Relaxed crystal structures

Hf4PdC3 (R-3m), relaxed in r2SCAN+rVV10:
{"group": "R-3m", "cell": {"a": 3.268, "c": 36.337}, "sites": [["Hf", "6c", 0, 0, 0.1311], ["Hf", "6c", 0, 0, 0.392], ["Pd", "3a", 0, 0, 0], ["C", "3b", 0, 0, 0.5], ["C", "6c", 0, 0, 0.2417]]}

Hf4PdC3 (P63/mmc), relaxed in r2SCAN+rVV10:
{"group": "P6_3/mmc", "cell": {"a": 3.279, "c": 23.994}, "sites": [["Hf", "4f", "1/3", "2/3", 0.0538], ["Hf", "4e", 0, 0, 0.1633], ["Pd", "2c", "1/3", "2/3", 0.25], ["C", "2a", 0, 0, 0], ["C", "4f", "2/3", "1/3", 0.1133]]}
